Relaxed structures: In0.125Al0.5625Ga0.3125N/Al0.5625Ga0.4375N on GaN(0001)

Each layer is strained to the substrate's lattice, and an alloy is one quasirandom cell.

A superlattice of the two layers (Al29Ga16In3N48), relaxed in r2SCAN:
96
Lattice="6.364 0 0 -3.182 5.5114 0 0 0 30.5206" pbc="T T T"
N 0.013 3.677 0.644
N 1.6 0.928 0.685
N 4.773 0.916 0.703
N 3.177 3.672 0.654
Al -0.008 1.855 1.227
Al -1.585 4.574 1.209
Al 3.2 1.853 1.26
Al 1.593 4.587 1.252
N -0.119 1.881 3.094
N -1.615 4.465 3.081
N 3.302 1.909 3.159
N 1.62 4.607 3.17
In 1.575 0.906 3.816
Al 4.793 0.923 3.757
Ga -0.012 3.669 3.798
Al 3.197 3.689 3.76
N 4.913 0.891 5.662
N 3.23 3.809 5.664
N -0.04 3.651 5.803
N 1.469 0.847 5.937
Al -0.016 1.833 6.431
In 3.219 1.858 6.435
Al -1.601 4.58 6.433
Ga 1.605 4.6 6.363
N -0.025 1.872 8.354
N -1.572 4.55 8.356
N 1.551 4.567 8.356
N 3.174 1.831 8.553
Ga 1.554 0.895 9.026
Ga 4.783 0.892 9.042
Al -0.008 3.667 8.989
Ga 3.166 3.692 9.045
N 0.004 3.673 10.91
N 1.575 0.906 11.014
N 4.777 0.894 10.99
N 3.166 3.684 10.995
Al -0.023 1.844 11.529
Al 3.194 1.839 11.523
Al -1.592 4.564 11.531
Al 1.582 4.586 11.566
N -0.132 1.868 13.402
N 3.302 1.898 13.415
N -1.622 4.458 13.406
N 1.619 4.609 13.487
In 1.588 0.914 14.104
Al 4.767 0.93 14.079
Ga -0.011 3.66 14.09
Al 3.189 3.655 14.062
N 4.772 0.96 16.019
N 3.184 3.626 15.982
N -0.004 3.627 16.056
N 1.588 0.953 16.235
Ga 1.599 4.589 16.637
Al -0.018 1.837 16.694
Al 3.196 1.847 16.676
Ga -1.602 4.565 16.695
N 0.02 1.866 18.591
N 3.162 1.874 18.574
N 1.596 4.553 18.608
N -1.595 4.582 18.655
Al 1.595 0.928 19.155
Ga 4.769 0.923 19.194
Al 0 3.676 19.195
Al 3.183 3.672 19.208
N 1.631 0.906 21.06
N 4.739 0.904 21.143
N 0.004 3.717 21.091
N 3.182 3.676 21.112
Ga 0.014 1.839 21.691
Al 3.173 1.841 21.689
Al -1.588 4.606 21.672
Al 1.593 4.592 21.688
N 0.039 1.821 23.644
N 3.144 1.821 23.587
N -1.589 4.645 23.58
N 1.593 4.599 23.58
Al 1.599 0.922 24.226
Ga 4.768 0.927 24.227
Ga -0.003 3.685 24.218
Ga 3.189 3.678 24.208
N 1.597 0.961 26.135
N 4.774 0.965 26.199
N -0.002 3.642 26.174
N 3.191 3.639 26.166
Al 0.013 1.837 26.759
Al 3.176 1.839 26.762
Ga -1.589 4.607 26.778
Ga 1.596 4.595 26.765
N 0.045 1.858 28.665
N 3.145 1.86 28.664
N -1.589 4.601 28.749
N 1.597 4.555 28.715
Al 1.598 0.93 29.293
Ga 4.774 0.925 29.271
Al 0.009 3.673 29.274
Al 3.181 3.67 29.281

A superlattice of the two layers (Al28Ga16In4N48), relaxed in r2SCAN:
96
Lattice="6.364 0 0 -3.182 5.5114 0 0 0 30.5206" pbc="T T T"
N -1.612 4.464 0.533
N -0.116 1.884 0.605
N 3.307 1.911 0.612
N 1.623 4.609 0.624
Al 4.789 0.92 1.221
Al 3.2 3.691 1.212
In 1.588 0.902 1.274
Ga -0.009 3.68 1.263
N 4.913 0.891 3.118
N 3.234 3.814 3.112
N -0.036 3.658 3.259
N 1.474 0.849 3.391
Ga 1.61 4.602 3.814
Al -0.013 1.835 3.875
In 3.222 1.864 3.882
Al -1.598 4.584 3.883
N -0.02 1.874 5.793
N -1.568 4.554 5.798
N 1.558 4.571 5.798
N 3.181 1.835 5.994
Al -0.002 3.67 6.418
Ga 1.561 0.901 6.463
Ga 4.788 0.897 6.48
Ga 3.172 3.695 6.483
N 0.011 3.677 8.327
N 1.584 0.912 8.446
N 4.783 0.901 8.427
N 3.174 3.687 8.43
Al -1.578 4.568 8.948
Al 3.201 1.844 8.965
Al -0.013 1.855 8.951
Al 1.583 4.586 8.987
N -0.12 1.887 10.815
N -1.603 4.459 10.811
N 3.307 1.904 10.868
N 1.616 4.604 10.895
In 1.578 0.907 11.522
Al 4.794 0.922 11.474
Ga -0.008 3.667 11.533
Al 3.2 3.685 11.466
N 4.92 0.889 13.375
N 3.236 3.812 13.362
N -0.034 3.653 13.527
N 1.478 0.847 13.641
Al -0.007 1.832 14.137
In 3.227 1.864 14.131
Al -1.601 4.581 14.141
Ga 1.617 4.597 14.075
N 0.013 1.857 16.047
N 1.596 4.548 16.062
N -1.606 4.571 16.06
N 3.146 1.862 16.248
Al -0.01 3.673 16.647
Al 1.567 0.901 16.66
Ga 4.782 0.903 16.704
Al 3.18 3.688 16.713
N 1.604 0.887 18.554
N 4.741 0.893 18.641
N -0.007 3.716 18.553
N 3.175 3.689 18.607
Al 3.161 1.835 19.143
Ga 0.004 1.839 19.178
Al -1.596 4.598 19.166
Al 1.582 4.586 19.177
N 3.134 1.815 21.047
N 0.031 1.819 21.122
N -1.594 4.637 21.064
N 1.58 4.591 21.061
Al 1.592 0.919 21.694
Ga 4.756 0.924 21.693
Ga -0.012 3.679 21.7
Ga 3.18 3.668 21.672
N 1.592 0.958 23.599
N -0.008 3.638 23.646
N 3.186 3.634 23.625
N 4.768 0.962 23.662
Al 0.008 1.833 24.221
Al 3.171 1.836 24.221
Ga -1.597 4.603 24.236
Ga 1.594 4.591 24.222
N 0.042 1.855 26.125
N 3.141 1.861 26.116
N -1.594 4.599 26.2
N 1.597 4.553 26.165
Al 1.598 0.927 26.741
Ga 4.769 0.922 26.717
Al 0.006 3.676 26.719
Al 3.179 3.669 26.735
N 1.638 0.908 28.645
N 0.015 3.721 28.603
N 3.177 3.673 28.63
N 4.739 0.897 28.662
Ga -0.006 1.858 29.205
Al 3.201 1.855 29.235
Al -1.584 4.575 29.184
Al 1.595 4.588 29.227
